Relaxed structures: PdAl2 with Co on 3 of 7 Pd sites

The cell and atoms relaxed within their starting symmetry. The learned potential PET-MAD chose the sites of any additives.

The crystal (Al14Co3Pd4), relaxed in r2SCAN:
{"group": "P-1", "cell": {"a": 7.059, "b": 7.089, "c": 7.1, "alpha": 99.41, "beta": 100.03, "gamma": 99.43}, "sites": [["Al", "2i", 0.0344, 0.4003, 0.8373], ["Al", "2i", 0.105, 0.18, 0.4465], ["Al", "2i", 0.174, 0.9677, 0.0956], ["Al", "2i", 0.248, 0.7572, 0.7713], ["Al", "2i", 0.3087, 0.5222, 0.3793], ["Al", "2i", 0.3811, 0.3028, 0.0395], ["Al", "2i", 0.4672, 0.1005, 0.6957], ["Co", "1d", 0.5, 0, 0], ["Co", "2i", 0.07, 0.2851, 0.1418], ["Pd", "2i", 0.2151, 0.8548, 0.431], ["Pd", "2i", 0.3577, 0.4278, 0.7145]]}
